Relaxed surfaces of TbFe2Al (P-3m1)

Miller indices refer to the conventional cell with roughly a = 5.3 Å, c = 16.3 Å. A slab's termination, or an adsorbate's site, needn't be the most stable one. Unless it was free, the lattice is the bulk crystal's, which may come from another functional.

A (10-10) slab (18 Al, 36 Fe and 18 Tb atoms, net moment 84.7 μB), relaxed in r2SCAN:
72
Lattice="5.3176 0 0 0 16.5082 0 0 0 27.6605" pbc="T T F"
Tb 0 15.916 7.426
Al 2.659 14.161 7.531
Tb 0 8.585 7.697
Fe 0 4.345 7.88
Fe 2.659 10.262 7.948
Tb 0 12.186 7.882
Al 1.33 2.168 8.251
Al 3.988 2.168 8.251
Fe 1.319 6.166 8.747
Fe 3.998 6.166 8.747
Fe 2.659 -0.001 9.051
Fe 2.659 4.227 9.157
Fe 2.659 8.231 9.34
Fe 2.659 12.208 9.332
Al 1.327 14.346 9.857
Al 3.99 14.346 9.857
Fe 1.294 10.296 9.956
Fe 4.024 10.296 9.956
Tb 0 0.562 10.613
Al 2.659 2.186 10.661
Tb 0 4.243 10.812
Fe 2.659 6.133 10.84
Fe 0 12.219 10.763
Tb 0 7.672 10.867
Al 0 14.333 12.241
Fe 2.659 4.246 12.328
Tb 2.659 8.848 12.313
Fe 0 10.364 12.321
Tb 2.659 12.277 12.292
Tb 2.659 15.937 12.261
Al 1.324 2.163 13.042
Al 3.993 2.163 13.042
Fe 1.328 6.131 13.135
Fe 3.99 6.131 13.135
Fe 0 0 13.83
Fe 0 8.254 13.83
Fe 0 12.271 13.801
Fe 0 4.237 13.859
Fe 1.328 10.377 14.525
Fe 3.99 10.377 14.525
Al 1.324 14.345 14.618
Al 3.993 14.345 14.618
Fe 0 6.144 15.339
Tb 2.659 7.66 15.347
Fe 2.659 12.263 15.332
Tb 2.659 0.571 15.4
Al 0 2.175 15.419
Tb 2.659 4.231 15.368
Tb 0 8.837 16.793
Fe 2.659 10.375 16.821
Tb 0 12.265 16.849
Fe 0 4.29 16.897
Al 2.659 14.322 16.999
Tb 0 15.946 17.047
Fe 1.294 6.212 17.704
Fe 4.024 6.212 17.704
Al 1.327 2.162 17.804
Al 3.99 2.162 17.804
Fe 2.659 4.3 18.329
Fe 2.659 8.278 18.32
Fe 2.659 12.281 18.504
Fe 2.659 0.001 18.61
Fe 1.319 10.343 18.914
Fe 3.998 10.343 18.914
Al 1.33 14.34 19.41
Al 3.988 14.34 19.41
Fe 2.659 6.246 19.713
Tb 0 4.323 19.778
Fe 0 12.163 19.781
Tb 0 7.923 19.964
Al 2.659 2.347 20.13
Tb 0 0.592 20.235

A (01-11) slab (18 Al, 36 Fe and 18 Tb atoms, net moment 83.5 μB), relaxed in r2SCAN with the first 26 atoms held:
72
Lattice="5.3176 0 0 -2.6588 17.1385 0 0 0 28.4885" pbc="T T F"
Fe 2.659 7.605 11.927
Fe 2.659 1.237 12.126
Fe 0 12.008 12.325
Tb 0 5.758 12.458
Tb 2.659 10.566 12.711
Al 2.659 3.791 12.995
Fe 0 14.218 13.286
Tb 0 2.162 13.462
Al -1.319 16.437 13.457
Al 1.319 16.437 13.457
Fe 2.659 6.223 13.922
Fe 1.316 8.23 14.167
Fe 4.002 8.23 14.167
Fe 0 10.425 14.344
Fe -1.316 12.62 14.52
Fe 1.316 12.62 14.52
Fe 2.659 14.627 14.765
Tb 2.659 1.55 15.226
Al 1.319 4.414 15.23
Al 3.999 4.414 15.23
Fe 0 6.633 15.402
Al 2.659 17.06 15.693
Tb 2.659 10.285 15.977
Tb 0 15.092 16.229
Fe 0 8.843 16.363
Fe 0 2.475 16.562
Fe 0 0.034 8.012
Fe 2.659 10.772 8.186
Al 0 2.658 8.34
Tb 2.659 4.744 8.279
Tb 0 9.253 8.322
Tb 2.659 0.917 8.766
Al -1.332 15.145 8.847
Al 1.332 15.145 8.847
Fe 2.659 12.975 9.114
Fe 0 5.002 9.607
Fe 1.323 7.003 9.874
Fe 3.995 7.003 9.874
Fe 2.659 9.16 9.956
Fe -1.308 11.301 10.143
Fe 1.308 11.301 10.143
Fe 0 13.38 10.231
Al 1.331 3.119 10.721
Al 3.987 3.119 10.721
Tb 0 0.264 10.751
Fe 2.659 5.362 10.979
Al 0 15.811 11.165
Tb 0 9.024 11.578
Tb 2.659 13.869 11.82
Fe 2.659 13.239 16.699
Tb 2.659 6.971 16.866
Tb 0 11.823 17.098
Al 0 4.999 17.542
Fe 2.659 15.47 17.68
Al 1.328 0.582 17.96
Al 3.99 0.582 17.96
Tb 2.659 3.439 18.005
Fe 0 7.517 18.427
Fe -1.307 9.56 18.54
Fe 1.307 9.56 18.54
Fe 2.659 11.694 18.708
Fe -1.335 13.834 18.789
Fe 1.335 13.834 18.789
Fe 0 15.817 19.074
Fe 2.659 7.887 19.577
Al 1.331 5.734 19.784
Al 3.987 5.734 19.784
Tb 0 2.785 19.894
Al 2.659 0.987 20.281
Tb 0 11.606 20.348
Tb 2.659 16.094 20.373
Fe 2.659 10.097 20.493

A (10-11) slab (18 Al, 36 Fe and 18 Tb atoms, net moment 83.4 μB), relaxed in r2SCAN with the first 24 atoms held:
72
Lattice="5.3176 0 0 2.6588 17.1385 0 0 0 28.1118" pbc="T T F"
Tb 2.659 6.441 12.126
Fe 1.316 3.689 12.163
Fe 4.002 3.689 12.163
Fe 5.318 1.683 12.392
Fe 5.318 7.875 12.542
Tb 5.318 14.763 12.854
Tb 2.659 9.73 13.043
Al 2.659 16.398 13.297
Fe 5.318 5.476 13.45
Al 5.318 11.691 13.603
Tb 2.659 1.221 13.857
Tb 2.659 13.326 14.047
Fe 5.318 3.077 14.359
Fe 5.318 9.268 14.508
Fe 1.316 7.262 14.737
Fe 4.002 7.262 14.737
Tb 2.659 4.51 14.775
Fe 5.318 0.861 15.35
Al 3.999 15.775 15.533
Al 6.637 15.775 15.533
Fe 5.318 13.426 15.668
Al 3.999 11.078 15.804
Al 6.637 11.078 15.804
Fe 2.659 8.853 15.986
Tb 5.318 7.585 7.659
Fe 1.373 4.881 8.014
Fe 3.945 4.881 8.014
Fe 2.659 2.871 8.235
Fe 2.659 9.057 8.307
Tb 2.659 16.003 8.335
Al 2.659 0.423 8.699
Tb 5.318 10.9 8.801
Al 2.659 12.911 9.01
Fe 2.659 6.713 9.099
Tb 5.318 2.435 9.495
Tb 5.318 14.521 9.482
Fe 2.659 4.351 10.059
Fe 2.659 10.507 10.174
Fe 4.026 8.504 10.269
Fe 6.61 8.504 10.269
Tb 5.318 5.756 10.407
Fe 2.659 2.077 10.925
Al 3.986 16.97 11.008
Al 6.649 16.97 11.008
Fe 2.659 14.701 11.119
Al 3.976 12.375 11.327
Al 6.66 12.375 11.327
Fe 5.318 10.104 11.571
Tb 5.318 5.172 16.517
Fe 1.292 2.454 16.656
Fe 4.025 2.454 16.656
Fe 2.659 0.42 16.86
Fe 2.659 6.649 16.934
Tb 5.318 8.495 17.445
Tb 2.659 13.514 17.363
Al 5.318 15.061 17.738
Fe 2.659 4.257 17.8
Al 2.659 10.414 18.072
Tb 0 -0.001 18.248
Fe 2.659 1.958 18.648
Tb 5.318 12.035 18.695
Fe 1.316 6.042 18.948
Fe 4.002 6.042 18.948
Fe 2.659 8.028 19.025
Tb 5.318 3.368 19.366
Fe 5.318 16.833 19.495
Fe 2.659 12.144 20.019
Al 3.976 14.561 20.056
Al 6.659 14.561 20.056
Fe 5.318 7.624 20.208
Al 3.973 9.812 20.387
Al 6.662 9.812 20.387

A (11-24) slab (30 Al, 60 Fe and 30 Tb atoms, net moment 140 μB), relaxed in r2SCAN:
120
Lattice="9.2104 0 0 0 19.6374 0 0 0 26.5521" pbc="T T F"
Al 7.601 18.818 7.78
Fe 1.585 8.535 8.062
Tb 1.616 14.868 8.253
Tb 7.565 5.042 8.503
Al 3.958 12.731 8.592
Al 8.43 12.683 8.616
Al 5.322 17.92 8.628
Al 0.674 17.97 8.656
Tb 7.57 15.774 8.783
Tb 3.035 0.725 8.942
Tb 6.183 10.064 8.9
Fe 0.119 10.18 8.921
Fe 3.041 10.199 8.948
Fe 4.512 15.295 8.885
Fe 9.096 0.738 9.01
Fe 6.129 0.752 9.013
Fe 0.66 3.007 9.056
Fe 5.422 3.072 9.088
Fe 4.724 5.554 9.131
Tb 1.618 5.909 9.1
Fe 3.831 7.914 9.113
Fe 8.555 7.907 9.12
Al 1.567 12.095 9.763
Al 3.023 17.235 9.762
Fe 7.646 2.367 10.007
Fe 6.194 7.246 10.111
Tb 6.154 13.402 10.611
Tb 3.084 3.597 10.824
Fe 9.196 13.917 10.837
Al 0.706 16.459 10.866
Al 5.351 16.512 10.95
Fe 0.765 1.615 11.038
Al 3.88 11.337 10.996
Al 8.465 11.338 10.973
Fe 1.514 18.95 11.007
Fe 4.556 18.972 10.986
Fe 5.338 1.617 11.067
Fe 9.194 4.105 11.122
Tb 1.575 8.77 11.127
Fe 4.648 8.84 11.112
Fe 7.722 8.839 11.118
Tb 7.637 18.892 11.066
Fe 3.834 6.531 11.184
Fe 8.491 6.496 11.16
Tb 3.038 14.38 11.227
Tb 6.167 4.573 11.489
Al 7.656 15.74 12.046
Fe 3.063 0.853 12.09
Fe 1.531 5.846 12.246
Al 6.168 10.6 12.168
Tb 7.68 2.122 12.968
Tb 1.554 11.936 12.973
Fe 0.751 0.122 13.195
Fe 5.35 0.132 13.159
Al 0.737 14.998 13.192
Al 5.351 14.998 13.232
Tb 3.042 17.464 13.182
Fe 6.111 17.477 13.225
Fe 9.202 17.475 13.217
Fe 4.605 2.619 13.276
Fe 0.008 7.4 13.335
Fe 3.099 7.399 13.327
Al 3.86 9.877 13.32
Fe 4.605 12.438 13.276
Fe 3.86 5.106 13.393
Fe 8.459 5.115 13.357
Tb 6.169 7.411 13.37
Al 8.473 9.877 13.36
Tb 1.53 3.115 13.584
Tb 7.657 12.94 13.579
Fe 7.68 19.03 14.306
Al 3.043 14.275 14.384
Fe 6.148 4.385 14.462
Al 1.555 9.135 14.506
Tb 3.043 0.665 15.063
Tb 6.172 10.495 15.325
Fe 0.016 1.133 15.43
Fe 1.488 16.036 15.434
Fe 4.563 16.035 15.44
Tb 7.636 16.105 15.425
Fe 5.376 18.344 15.368
Fe 0.719 18.38 15.393
Fe 3.873 3.621 15.485
Fe 8.445 3.623 15.514
Fe 7.696 5.925 15.545
Tb 1.574 5.984 15.486
Fe 4.655 5.903 15.566
Al 3.859 8.363 15.603
Al 0.746 13.537 15.579
Al 5.33 13.538 15.556
Tb 6.126 1.641 15.728
Al 8.504 8.416 15.686
Fe 0.014 10.959 15.715
Tb 3.056 11.473 15.941
Fe 3.017 17.63 16.441
Fe 1.564 2.871 16.545
Al 6.188 7.64 16.79
Al 7.644 12.781 16.79
Fe 0.656 16.968 17.432
Fe 5.38 16.961 17.439
Fe 4.487 19.321 17.421
Fe 3.788 2.166 17.464
Fe 8.551 2.231 17.497
Fe 0.114 4.499 17.542
Fe 3.082 4.486 17.539
Tb 7.592 18.966 17.452
Tb 6.176 4.513 17.61
Fe 6.17 14.676 17.604
Fe 9.091 14.696 17.631
Fe 4.698 9.58 17.667
Tb 3.027 14.811 17.652
Tb 1.64 9.101 17.769
Al 8.536 6.905 17.896
Al 3.888 6.955 17.924
Al 0.78 12.192 17.936
Tb 1.646 0.196 18.049
Al 5.253 12.145 17.96
Tb 7.594 10.008 18.299
Fe 7.626 16.34 18.491
Al 1.61 6.058 18.772
